Relaxed structures from a DFT study of Mo on Hf's site in free-standing monolayer 1T-HfS2

They can include metastable forms and reference structures, such as a clean host or a free molecule. Learned potentials proposed many of the starting structures, and made any amorphous part.

A slab (Hf35MoS72, charge -2, net moment 2 μB), relaxed in r2SCAN+rVV10:
108
Lattice="21.7999 0 0 -10.8999 18.8793 0 0 0 19" pbc="T T F"
S 1.788 1.03 8.042
S 20.013 1.03 8.04
S 10.9 16.813 8.036
S 5.434 1.041 8.069
S 9.079 1.045 8.069
S 12.718 1.045 8.067
S 16.365 1.04 8.063
S 0.001 4.18 8.054
S 3.621 4.185 8.059
S 7.262 4.193 8.066
S 10.898 4.194 8.062
S 14.536 4.193 8.061
S 18.179 4.185 8.053
S -1.811 7.336 8.058
S 1.812 7.335 8.06
S 5.447 7.34 8.065
S 9.081 7.342 8.069
S 12.716 7.342 8.066
S 16.352 7.34 8.061
S -3.634 10.491 8.062
S 0 10.487 8.055
S 3.633 10.49 8.064
S 7.267 10.492 8.062
S 10.899 10.495 8.067
S 14.532 10.493 8.06
S -5.454 13.644 8.067
S -1.821 13.637 8.065
S 1.82 13.637 8.064
S 5.453 13.643 8.066
S 9.086 13.65 8.067
S 12.713 13.651 8.068
S -7.279 16.789 8.062
S -3.642 16.78 8.063
S -0.001 16.781 8.067
S 3.641 16.779 8.06
S 7.279 16.788 8.059
Mo 0 -0.002 9.501
Hf 3.548 -0.002 9.503
Hf 7.235 -0.001 9.506
Hf 10.9 -0.001 9.504
Hf 14.564 -0.001 9.501
Hf 18.25 0 9.499
Hf -1.774 3.072 9.496
Hf 1.773 3.072 9.499
Hf 5.425 3.131 9.49
Hf 9.075 3.14 9.503
Hf 12.723 3.14 9.499
Hf 16.373 3.133 9.483
Hf -3.619 6.266 9.494
Hf 0 6.264 9.507
Hf 3.618 6.266 9.499
Hf 7.257 6.288 9.502
Hf 10.899 6.293 9.504
Hf 14.541 6.289 9.497
Hf -5.451 9.439 9.498
Hf -1.818 9.429 9.498
Hf 1.818 9.429 9.5
Hf 5.45 9.439 9.502
Hf 9.081 9.448 9.503
Hf 12.718 9.449 9.501
Hf -7.282 12.613 9.504
Hf -3.642 12.588 9.503
Hf 0 12.585 9.499
Hf 3.642 12.588 9.503
Hf 7.283 12.612 9.504
Hf 10.9 12.613 9.492
Hf -5.475 15.745 9.518
Hf -1.825 15.737 9.507
Hf 1.824 15.737 9.505
Hf 5.473 15.745 9.515
Hf 9.125 15.806 9.502
Hf 12.672 15.804 9.504
S 3.62 2.09 10.944
S 7.258 2.098 10.947
S 10.901 2.097 10.94
S 14.543 2.098 10.941
S 18.179 2.09 10.939
S -1.815 5.226 10.93
S 1.813 5.227 10.933
S 5.446 5.235 10.938
S 9.08 5.241 10.942
S 12.721 5.241 10.938
S 16.353 5.234 10.933
S -3.633 8.383 10.937
S -0.001 8.382 10.933
S 3.632 8.384 10.941
S 7.267 8.388 10.94
S 10.9 8.391 10.947
S 14.533 8.387 10.937
S -5.453 11.536 10.937
S -1.818 11.533 10.935
S 1.817 11.534 10.935
S 5.452 11.537 10.939
S 9.089 11.542 10.941
S 12.711 11.541 10.941
S -7.28 14.691 10.946
S -3.638 14.683 10.941
S 0 14.682 10.945
S 3.638 14.684 10.94
S 7.279 14.692 10.945
S 10.899 14.697 10.946
S -5.467 17.836 10.941
S -1.82 17.831 10.94
S 1.821 17.832 10.939
S 5.466 17.836 10.936
S -0.001 2.063 10.964
S -9.113 17.846 10.962
S 9.11 17.846 10.961

A slab (Hf35MoS72, charge -2, net moment 4 μB), relaxed in r2SCAN+rVV10:
108
Lattice="21.7999 0 0 -10.8999 18.8793 0 0 0 19" pbc="T T F"
S 1.789 1.034 8.045
S 20.013 1.035 8.044
S 10.901 16.811 8.046
S 5.437 1.04 8.068
S 9.081 1.045 8.068
S 12.719 1.044 8.064
S 16.363 1.039 8.063
S 0.002 4.187 8.059
S 3.621 4.189 8.064
S 7.264 4.194 8.063
S 10.899 4.194 8.053
S 14.536 4.194 8.055
S 18.18 4.19 8.056
S -1.807 7.339 8.067
S 1.81 7.339 8.067
S 5.446 7.343 8.065
S 9.08 7.344 8.06
S 12.719 7.344 8.058
S 16.355 7.344 8.056
S -3.628 10.493 8.069
S 0 10.489 8.062
S 3.631 10.492 8.07
S 7.265 10.493 8.061
S 10.899 10.494 8.06
S 14.536 10.493 8.056
S -5.449 13.644 8.071
S -1.818 13.636 8.069
S 1.819 13.636 8.071
S 5.45 13.643 8.069
S 9.082 13.65 8.065
S 12.718 13.65 8.064
S -7.274 16.786 8.063
S -3.639 16.779 8.067
S 0 16.779 8.07
S 3.639 16.778 8.065
S 7.276 16.787 8.061
Hf 3.553 -0.001 9.502
Hf 7.242 0 9.506
Hf 10.9 0 9.505
Hf 14.557 0.001 9.502
Hf 18.245 0.002 9.496
Hf -1.78 3.085 9.497
Hf 1.776 3.083 9.502
Hf 5.43 3.136 9.487
Hf 9.08 3.145 9.501
Hf 12.72 3.145 9.496
Hf 16.368 3.139 9.478
Hf -3.623 6.277 9.497
Hf -0.001 6.273 9.517
Hf 3.621 6.275 9.503
Hf 7.26 6.292 9.502
Hf 10.901 6.295 9.495
Hf 14.54 6.293 9.494
Hf -5.45 9.44 9.501
Hf -1.819 9.433 9.507
Hf 1.817 9.433 9.508
Hf 5.45 9.44 9.505
Hf 9.083 9.446 9.5
Hf 12.719 9.447 9.497
Hf -7.276 12.603 9.504
Hf -3.64 12.587 9.509
Hf -0.001 12.584 9.511
Hf 3.64 12.586 9.508
Hf 7.28 12.604 9.503
Hf 10.9 12.607 9.485
Hf -5.47 15.743 9.52
Hf -1.822 15.734 9.511
Hf 1.819 15.735 9.508
Hf 5.467 15.742 9.519
Hf 9.119 15.799 9.502
Hf 12.679 15.792 9.502
Mo -10.899 18.876 9.498
S 3.623 2.091 10.941
S 7.26 2.102 10.943
S 10.901 2.1 10.939
S 14.54 2.102 10.937
S 18.174 2.092 10.936
S -1.819 5.228 10.937
S 1.817 5.228 10.939
S 5.45 5.236 10.938
S 9.082 5.244 10.937
S 12.719 5.244 10.935
S 16.349 5.235 10.93
S -3.636 8.385 10.946
S 0 8.384 10.945
S 3.634 8.386 10.948
S 7.27 8.387 10.939
S 10.901 8.39 10.943
S 14.529 8.386 10.934
S -5.455 11.535 10.946
S -1.82 11.534 10.946
S 1.819 11.535 10.948
S 5.455 11.537 10.944
S 9.091 11.541 10.939
S 12.708 11.539 10.935
S -7.279 14.688 10.943
S -3.638 14.686 10.947
S 3.638 14.686 10.946
S 7.28 14.691 10.941
S 10.899 14.692 10.942
S -5.465 17.84 10.939
S -1.82 17.835 10.943
S 1.82 17.835 10.94
S 5.464 17.84 10.936
S -0.003 2.065 10.951
S 0.001 14.685 10.954
S -9.112 17.843 10.956
S 9.11 17.846 10.954

A slab (Hf35MoS72, charge -2, net moment 2 μB), relaxed in HSE06:
108
Lattice="21.8967 0 0 -10.9484 18.9631 0 0 0 19" pbc="T T F"
S 20.103 1.038 8.044
S -0.001 10.531 8.05
S -1.829 13.699 8.047
S 10.949 16.889 8.049
S 1.795 1.037 8.051
S 16.438 1.049 8.069
S 5.461 1.051 8.067
S 9.119 1.056 8.076
S 12.776 1.055 8.067
S 0.002 4.201 8.056
S 3.64 4.204 8.068
S 7.298 4.214 8.079
S 10.947 4.215 8.081
S 14.6 4.214 8.071
S 18.259 4.207 8.062
S -1.819 7.368 8.061
S 1.822 7.366 8.054
S 5.475 7.372 8.075
S 9.124 7.375 8.075
S 12.772 7.376 8.08
S 16.423 7.374 8.063
S -3.65 10.536 8.058
S 3.653 10.534 8.057
S 7.301 10.538 8.071
S 10.949 10.539 8.074
S 14.595 10.539 8.069
S -5.479 13.707 8.066
S 1.829 13.699 8.053
S 5.481 13.704 8.055
S 9.127 13.711 8.071
S 12.771 13.71 8.065
S -7.309 16.863 8.062
S -3.661 16.858 8.064
S 0 16.86 8.059
S 3.659 16.858 8.06
S 7.312 16.865 8.059
Hf 7.269 0.001 9.503
Hf 10.949 0 9.501
Hf 14.629 0 9.5
Hf 18.33 0.002 9.498
Hf -1.782 3.09 9.496
Hf 1.781 3.09 9.498
Hf 5.45 3.149 9.496
Hf 9.117 3.157 9.513
Hf 12.78 3.157 9.508
Hf 16.445 3.151 9.488
Hf -3.634 6.297 9.496
Hf 0.001 6.297 9.505
Hf 3.635 6.296 9.5
Hf 7.291 6.32 9.513
Hf 10.948 6.323 9.518
Hf 14.606 6.321 9.505
Hf -5.474 9.482 9.499
Hf -1.826 9.473 9.491
Hf 1.826 9.473 9.491
Hf 5.474 9.482 9.502
Hf 9.122 9.49 9.51
Hf 12.775 9.492 9.508
Hf -3.658 12.644 9.492
Hf 0 12.64 9.481
Hf 3.657 12.643 9.489
Hf -7.314 12.666 9.502
Hf 7.315 12.667 9.501
Hf 10.947 12.667 9.493
Hf -5.497 15.813 9.511
Hf -1.832 15.806 9.492
Hf 1.831 15.807 9.489
Hf 5.496 15.814 9.507
Hf -9.165 15.872 9.502
Hf 9.164 15.875 9.501
Mo -10.949 18.961 9.498
Hf -7.382 18.961 9.5
S -0.002 2.072 10.947
S 3.634 2.099 10.941
S 7.29 2.105 10.943
S 10.949 2.103 10.943
S 14.609 2.106 10.937
S 18.259 2.1 10.937
S -1.822 5.254 10.933
S 1.821 5.251 10.927
S 5.468 5.26 10.947
S 9.121 5.265 10.948
S 16.428 5.259 10.933
S -3.646 8.424 10.929
S -0.001 8.424 10.926
S 3.646 8.424 10.93
S 7.296 8.43 10.945
S 10.949 8.432 10.949
S 14.599 8.428 10.94
S -5.474 11.591 10.936
S -1.823 11.587 10.918
S 1.824 11.588 10.925
S 5.474 11.592 10.927
S 9.127 11.597 10.946
S 12.769 11.596 10.937
S -3.652 14.749 10.928
S 0.001 14.747 10.92
S 3.65 14.749 10.924
S -7.31 14.756 10.936
S 7.31 14.759 10.932
S 10.946 14.762 10.942
S -5.49 17.915 10.931
S -1.828 17.907 10.935
S 1.829 17.906 10.926
S 5.488 17.913 10.935
S 9.151 17.925 10.949
S 12.777 5.265 10.951
S -9.153 17.924 10.956

A slab (Hf35MoS72, charge +2), relaxed in HSE06:
108
Lattice="21.8967 0 0 -10.9484 18.9631 0 0 0 19" pbc="T T F"
S 5.492 1.085 8.021
S 16.411 1.086 8.026
S 0.002 4.179 8.033
S 3.689 4.207 8.02
S 18.213 4.207 8.025
S 9.15 13.665 8.021
S 12.753 13.665 8.021
S -7.326 16.871 8.032
S 7.331 16.871 8.035
S 9.122 1.063 8.085
S 12.783 1.064 8.088
S 7.309 4.215 8.098
S 10.953 4.218 8.113
S 14.595 4.215 8.102
S -1.826 7.359 8.06
S 1.832 7.36 8.059
S 5.485 7.362 8.082
S 9.133 7.369 8.11
S 12.771 7.369 8.112
S 16.418 7.361 8.086
S -3.653 10.529 8.064
S 0.003 10.53 8.053
S 3.66 10.53 8.064
S 7.315 10.532 8.083
S 10.952 10.526 8.098
S 14.588 10.532 8.083
S -5.485 13.697 8.058
S -1.824 13.696 8.053
S 1.831 13.696 8.054
S 5.491 13.698 8.06
S -3.655 16.865 8.058
S 0.004 16.863 8.066
S 3.662 16.865 8.062
S 1.638 0.941 8.187
S 20.265 0.941 8.19
S 10.952 17.074 8.189
Hf 3.715 0.059 9.359
Hf 18.187 0.059 9.363
Hf 1.912 3.182 9.358
Hf 19.991 3.182 9.362
Hf 9.148 15.716 9.361
Hf 12.754 15.716 9.36
Hf 5.52 3.183 9.538
Hf 9.139 3.162 9.541
Hf 12.765 3.162 9.544
Hf 16.383 3.183 9.543
Hf 0.003 6.309 9.483
Hf 3.651 6.35 9.505
Hf 7.311 6.328 9.539
Hf 14.593 6.328 9.543
Hf -3.644 6.35 9.509
Hf -5.468 9.482 9.499
Hf -1.814 9.484 9.484
Hf 1.82 9.484 9.484
Hf 5.474 9.481 9.498
Hf 9.124 9.468 9.539
Hf 12.78 9.468 9.54
Hf -7.268 12.627 9.505
Hf -3.639 12.645 9.483
Hf 0.003 12.64 9.491
Hf 3.645 12.645 9.485
Hf 7.275 12.626 9.507
Hf 10.952 12.591 9.539
Hf -5.48 15.806 9.481
Hf -1.822 15.792 9.484
Hf 1.828 15.792 9.486
Hf 5.486 15.806 9.485
Hf -3.621 18.944 9.506
Hf 3.627 18.944 9.511
Hf 0.003 18.958 9.501
Hf 10.952 6.319 9.561
Mo -10.945 18.96 9.951
S 0.004 2.019 10.923
S 3.621 2.086 10.881
S 18.284 2.086 10.886
S -1.811 5.195 10.892
S 1.82 5.195 10.89
S 5.455 5.262 10.949
S -3.635 8.422 10.934
S 0.003 8.405 10.914
S 3.642 8.42 10.933
S -5.47 11.599 10.933
S -1.824 11.586 10.918
S 1.83 11.585 10.919
S 5.477 11.598 10.934
S 0.002 14.749 10.919
S -7.351 14.79 10.89
S -3.666 14.758 10.913
S 3.671 14.757 10.916
S 7.359 14.789 10.892
S 10.952 14.784 10.883
S -5.536 17.934 10.89
S -1.833 17.901 10.934
S 1.837 17.901 10.937
S 5.544 17.934 10.894
S -9.194 17.95 10.924
S 9.202 17.95 10.926
S 7.287 2.088 10.95
S 10.95 2.088 10.963
S 14.615 2.088 10.955
S 9.118 5.262 10.978
S 12.783 5.262 10.98
S 16.448 5.263 10.954
S 7.288 8.434 10.959
S 10.951 8.436 10.978
S 14.615 8.436 10.961
S 9.119 11.607 10.95
S 12.785 11.608 10.95

A slab (Hf35MoS72, charge +1, net moment 1 μB), relaxed in HSE06:
108
Lattice="21.8967 0 0 -10.9484 18.9631 0 0 0 19" pbc="T T F"
S 10.949 16.911 8.008
S 1.738 1.022 8.1
S 5.443 1.047 8.066
S 16.454 1.048 8.066
S 20.158 1.023 8.1
S 9.114 1.058 8.066
S 12.783 1.058 8.067
S 0 4.198 8.109
S 3.609 4.19 8.093
S 7.288 4.216 8.071
S 10.948 4.22 8.071
S 14.609 4.216 8.072
S 18.288 4.19 8.094
S -1.819 7.366 8.075
S 1.819 7.366 8.075
S 5.471 7.377 8.072
S 9.123 7.387 8.08
S 12.774 7.387 8.08
S 16.426 7.377 8.073
S -3.653 10.534 8.067
S 0 10.533 8.061
S 3.654 10.534 8.067
S 7.309 10.549 8.077
S 14.588 10.549 8.077
S 10.948 10.564 8.097
S -5.489 13.703 8.072
S -1.827 13.703 8.054
S 1.827 13.703 8.055
S 5.489 13.703 8.073
S 9.139 13.76 8.12
S 12.758 13.76 8.12
S -7.341 16.84 8.096
S 7.341 16.84 8.097
S -3.655 16.871 8.056
S 0 16.867 8.056
S 3.655 16.871 8.057
Mo 10.948 18.743 9.243
Hf 3.637 0.005 9.502
Hf 7.297 0.02 9.507
Hf 10.948 0.013 9.498
Hf 14.6 0.02 9.508
Hf 18.26 0.005 9.502
Hf 5.452 3.168 9.494
Hf 9.118 3.167 9.5
Hf 12.779 3.167 9.501
Hf 16.445 3.167 9.496
Hf 0 6.324 9.515
Hf 3.642 6.303 9.496
Hf 7.296 6.319 9.506
Hf 10.948 6.318 9.505
Hf 14.601 6.319 9.506
Hf 18.255 6.303 9.497
Hf -5.46 9.466 9.509
Hf -1.823 9.48 9.499
Hf 1.823 9.48 9.498
Hf 5.46 9.466 9.509
Hf 9.127 9.477 9.523
Hf 12.77 9.477 9.523
Hf -7.281 12.608 9.503
Hf -3.64 12.643 9.486
Hf 0 12.639 9.482
Hf 3.64 12.643 9.486
Hf 7.281 12.608 9.503
Hf 10.948 12.644 9.546
Hf -5.433 15.819 9.48
Hf -1.814 15.809 9.489
Hf 1.814 15.809 9.489
Hf 5.433 15.819 9.481
Hf -1.772 3.144 9.592
Hf 1.773 3.144 9.592
Hf -9.027 15.76 9.638
Hf 9.027 15.759 9.638
S 0 1.975 10.899
S 3.644 2.08 10.948
S 7.288 2.111 10.93
S 10.948 2.111 10.929
S 14.609 2.111 10.931
S 18.253 2.08 10.949
S 5.467 5.263 10.935
S 9.121 5.269 10.936
S 12.776 5.269 10.936
S 16.43 5.263 10.935
S -3.647 8.429 10.934
S 0 8.436 10.938
S 3.647 8.428 10.933
S 7.293 8.431 10.94
S 10.948 8.431 10.949
S 14.603 8.431 10.94
S -5.471 11.603 10.936
S -1.824 11.598 10.923
S 1.824 11.597 10.923
S 5.472 11.603 10.936
S -3.649 14.758 10.922
S 0 14.754 10.92
S 3.649 14.757 10.923
S -5.494 17.912 10.929
S -1.83 17.913 10.923
S 1.829 17.913 10.924
S 5.495 17.912 10.929
S -9.273 17.992 10.863
S 9.274 17.992 10.863
S -1.822 5.271 10.963
S 1.822 5.271 10.963
S 9.114 11.6 10.955
S 12.783 11.601 10.954
S -7.265 14.764 10.992
S 7.265 14.764 10.992
S 10.949 14.785 10.97

A slab (Hf35MoS72, charge +1, net moment 1 μB), relaxed in HSE06:
108
Lattice="21.8967 0 0 -10.9484 18.9631 0 0 0 19" pbc="T T F"
S 5.474 1.058 8.036
S 16.42 1.09 8.007
S 3.652 4.212 8.036
S 1.828 13.698 8.044
S 5.49 13.694 8.041
S 9.154 13.676 8.007
S 3.656 16.872 8.042
S 7.33 16.874 8.03
S 1.71 0.987 8.104
S 20.217 0.965 8.137
S 9.122 1.057 8.062
S 12.784 1.064 8.06
S -0.02 4.196 8.052
S 7.305 4.218 8.06
S 10.956 4.22 8.075
S 14.606 4.219 8.077
S 18.259 4.198 8.071
S -1.816 7.367 8.067
S 1.824 7.364 8.061
S 5.476 7.372 8.062
S 9.132 7.378 8.075
S 12.778 7.378 8.079
S 16.428 7.372 8.075
S -3.647 10.537 8.067
S 0.002 10.533 8.058
S 3.655 10.531 8.054
S 7.313 10.54 8.06
S 10.956 10.54 8.077
S 14.598 10.542 8.075
S -5.477 13.708 8.067
S -1.825 13.699 8.058
S 12.765 13.715 8.07
S -7.325 16.848 8.051
S -3.659 16.861 8.061
S -0.001 16.863 8.054
S 10.943 17.027 8.137
Hf 3.61 0.037 9.41
Hf 18.16 0.06 9.365
Hf 1.837 3.108 9.411
Hf 9.132 15.697 9.365
Hf 10.928 0.005 9.486
Hf 14.558 -0.001 9.494
Hf -1.814 3.153 9.498
Hf 5.476 3.162 9.484
Hf 9.121 3.162 9.498
Hf 12.769 3.169 9.512
Hf 16.417 3.204 9.519
Hf -3.631 6.33 9.492
Hf 0.017 6.307 9.503
Hf 3.638 6.306 9.5
Hf 7.299 6.319 9.498
Hf 10.946 6.32 9.515
Hf 14.598 6.334 9.51
Hf -5.463 9.489 9.499
Hf -1.817 9.481 9.495
Hf 1.825 9.478 9.488
Hf 5.468 9.462 9.485
Hf 9.129 9.474 9.512
Hf 12.785 9.476 9.51
Hf -0.003 12.641 9.488
Hf 3.644 12.643 9.471
Hf 7.278 12.609 9.493
Hf 10.983 12.616 9.518
Hf -7.282 12.655 9.492
Hf -3.647 12.65 9.495
Hf -9.124 15.816 9.498
Hf -5.478 15.825 9.503
Hf -1.828 15.805 9.488
Hf 1.822 15.798 9.471
Hf 5.475 15.803 9.452
Hf -3.669 18.961 9.5
Mo 10.754 18.851 9.756
S 0.016 2.016 10.898
S 3.637 2.1 10.892
S 7.289 2.108 10.922
S 10.949 2.103 10.93
S 14.611 2.098 10.925
S 18.254 2.063 10.903
S -1.814 5.239 10.933
S 1.825 5.223 10.906
S 5.47 5.259 10.922
S 9.121 5.266 10.936
S 12.78 5.269 10.944
S 16.439 5.27 10.943
S -3.64 8.424 10.931
S 0.008 8.421 10.925
S 3.653 8.427 10.922
S 7.295 8.431 10.93
S 10.953 8.434 10.943
S 14.608 8.434 10.942
S -5.473 11.6 10.931
S -1.819 11.593 10.924
S 1.836 11.594 10.913
S 5.48 11.603 10.918
S 9.122 11.605 10.925
S 12.783 11.602 10.943
S -7.319 14.774 10.933
S -3.652 14.76 10.925
S 0.01 14.756 10.913
S 3.672 14.762 10.898
S 7.344 14.792 10.879
S 10.914 14.778 10.903
S -5.513 17.933 10.906
S -1.824 17.913 10.922
S 1.84 17.908 10.918
S 5.534 17.927 10.879
S -9.195 17.97 10.899
S 9.167 17.934 10.993

A slab (Hf35MoS72, net moment 2 μB), relaxed in HSE06:
108
Lattice="21.8967 0 0 -10.9484 18.9631 0 0 0 19" pbc="T T F"
S 1.775 1.018 8.029
S 5.474 1.051 8.04
S -0.013 4.197 8.043
S 3.652 4.207 8.035
S 1.826 7.368 8.049
S 16.453 1.037 8.098
S 20.138 0.995 8.103
S 9.129 1.052 8.066
S 12.787 1.051 8.08
S 7.307 4.213 8.058
S 10.959 4.214 8.077
S 14.609 4.208 8.083
S 18.264 4.186 8.072
S -1.826 7.363 8.061
S 5.48 7.374 8.06
S 9.133 7.377 8.075
S 12.78 7.375 8.084
S 16.428 7.365 8.075
S -3.653 10.531 8.064
S 0.002 10.532 8.056
S 3.656 10.537 8.061
S 7.308 10.543 8.076
S 10.953 10.543 8.083
S 14.595 10.54 8.077
S -5.482 13.698 8.067
S -1.825 13.696 8.06
S 1.832 13.698 8.066
S 5.486 13.706 8.08
S 9.129 13.726 8.099
S 12.76 13.72 8.077
S -7.318 16.846 8.052
S -3.653 16.854 8.057
S 0.006 16.856 8.067
S 3.666 16.856 8.082
S 7.325 16.866 8.103
S 10.936 16.938 8.107
Hf 3.608 0.011 9.443
Hf 1.818 3.115 9.435
Hf 7.287 -0.001 9.489
Hf 10.952 -0.002 9.503
Hf -1.808 3.136 9.497
Hf 16.434 3.143 9.51
Hf 5.472 3.155 9.472
Hf 9.126 3.156 9.498
Hf 12.78 3.155 9.512
Hf -3.64 6.31 9.501
Hf 0.012 6.305 9.485
Hf 3.646 6.306 9.482
Hf 7.299 6.319 9.495
Hf 10.952 6.319 9.512
Hf 14.605 6.315 9.516
Hf -5.471 9.479 9.504
Hf -1.819 9.475 9.488
Hf 1.829 9.476 9.487
Hf 5.477 9.48 9.496
Hf 9.126 9.484 9.509
Hf 12.775 9.484 9.516
Hf -7.301 12.649 9.504
Hf -3.65 12.644 9.492
Hf 0.003 12.64 9.49
Hf 3.656 12.64 9.5
Hf 7.309 12.653 9.512
Hf 10.943 12.654 9.513
Hf -9.132 15.823 9.508
Hf -5.478 15.816 9.495
Hf -1.824 15.804 9.495
Hf 1.83 15.803 9.504
Hf 5.483 15.804 9.525
Mo -10.946 18.959 9.497
Hf 3.668 18.961 9.515
Hf 9.137 15.844 9.564
Hf 7.347 18.948 9.56
S 0.021 2.021 10.892
S 3.63 2.096 10.897
S 7.287 2.106 10.919
S 10.947 2.104 10.938
S 14.608 2.104 10.948
S -1.803 5.24 10.925
S 1.827 5.234 10.898
S 5.468 5.255 10.916
S 9.12 5.263 10.934
S 12.778 5.264 10.946
S 16.438 5.261 10.939
S -3.639 8.419 10.929
S 0.004 8.416 10.917
S 3.648 8.416 10.918
S 7.297 8.423 10.933
S 10.95 8.429 10.945
S 14.607 8.429 10.942
S -5.474 11.595 10.932
S -1.824 11.584 10.92
S 1.824 11.581 10.923
S 5.475 11.584 10.933
S 9.127 11.591 10.947
S 12.778 11.598 10.942
S -0.002 14.745 10.927
S 3.65 14.744 10.94
S -7.31 14.774 10.934
S -3.655 14.752 10.924
S -5.499 17.924 10.906
S -1.832 17.909 10.925
S 1.826 17.906 10.938
S -9.185 17.967 10.899
S 18.274 2.112 10.951
S 7.302 14.75 10.962
S 10.966 14.762 10.957
S 5.482 17.906 10.962
S 9.18 17.939 10.971

A slab (Hf35MoS72, charge +2), relaxed in rev-vdW-DF2:
108
Lattice="21.7761 0 0 -10.888 18.8586 0 0 0 19" pbc="T T F"
S 5.471 1.089 7.991
S 16.314 1.087 8.005
S -0.008 4.173 7.99
S 3.678 4.194 7.991
S 18.103 4.185 8.004
S -1.823 7.322 8.033
S 1.821 7.324 8.03
S -3.64 10.471 8.039
S 0 10.474 8.025
S 3.64 10.472 8.039
S -5.458 13.619 8.032
S -1.817 13.621 8.025
S 1.817 13.622 8.026
S 5.457 13.62 8.035
S 9.097 13.582 8.003
S 12.676 13.583 8.002
S -7.276 16.766 7.986
S -3.635 16.774 8.03
S 0 16.775 8.039
S 3.636 16.775 8.036
S 7.275 16.775 8.003
S 20.126 0.944 8.124
S 1.655 0.958 8.102
S 9.072 1.068 8.068
S 12.709 1.068 8.072
S 7.271 4.198 8.09
S 10.89 4.201 8.112
S 14.509 4.196 8.097
S 5.462 7.322 8.068
S 9.084 7.33 8.112
S 12.695 7.329 8.114
S 16.317 7.319 8.072
S 7.28 10.471 8.071
S 10.889 10.467 8.096
S 14.497 10.47 8.072
S 10.878 16.955 8.12
Hf 3.678 0.057 9.321
Hf 1.891 3.16 9.322
Hf 19.888 3.165 9.349
Hf 9.089 15.632 9.346
Hf 12.682 15.645 9.341
Hf 18.081 0.054 9.353
Hf 5.482 3.164 9.535
Hf -3.624 6.318 9.501
Hf 0.004 6.276 9.471
Hf 3.624 6.314 9.498
Hf -5.439 9.434 9.496
Hf -1.806 9.433 9.473
Hf 1.806 9.433 9.473
Hf 5.438 9.429 9.494
Hf 10.89 12.528 9.548
Hf -7.23 12.564 9.501
Hf -3.623 12.579 9.473
Hf -0.002 12.572 9.48
Hf 3.62 12.577 9.475
Hf 7.228 12.557 9.505
Hf -5.453 15.723 9.471
Hf -1.816 15.707 9.473
Hf 1.814 15.706 9.475
Hf 5.45 15.718 9.476
Hf -3.61 18.839 9.498
Hf 3.6 18.839 9.505
Hf -0.004 18.853 9.495
Hf 9.084 3.144 9.554
Hf 12.691 3.146 9.558
Hf 16.293 3.167 9.551
Hf 7.265 6.295 9.554
Hf 10.887 6.286 9.585
Hf 14.51 6.295 9.558
Hf 9.07 9.418 9.558
Hf 12.707 9.419 9.558
Mo 10.856 18.85 9.875
S 0.009 2.03 10.888
S 3.582 2.068 10.876
S 18.19 2.071 10.895
S -1.8 5.168 10.898
S 1.806 5.166 10.887
S -3.615 8.377 10.945
S 0 8.362 10.918
S 3.616 8.377 10.942
S -5.441 11.54 10.944
S -1.817 11.524 10.923
S 1.815 11.523 10.924
S 5.44 11.538 10.946
S -7.314 14.716 10.895
S -3.647 14.678 10.919
S -0.001 14.669 10.924
S 3.644 14.676 10.922
S 7.311 14.711 10.9
S 10.888 14.719 10.891
S -5.513 17.839 10.887
S -1.826 17.802 10.942
S 1.824 17.8 10.946
S 5.508 17.833 10.903
S 9.121 17.835 10.919
S -9.13 17.852 10.878
S 7.237 2.073 10.967
S 10.887 2.072 10.986
S 14.535 2.072 10.975
S 5.414 5.231 10.966
S 9.062 5.232 11.011
S 12.714 5.232 11.014
S 16.363 5.235 10.974
S 7.238 8.392 10.986
S 10.888 8.394 11.013
S 14.539 8.394 10.988
S 9.063 11.552 10.974
S 12.715 11.554 10.974
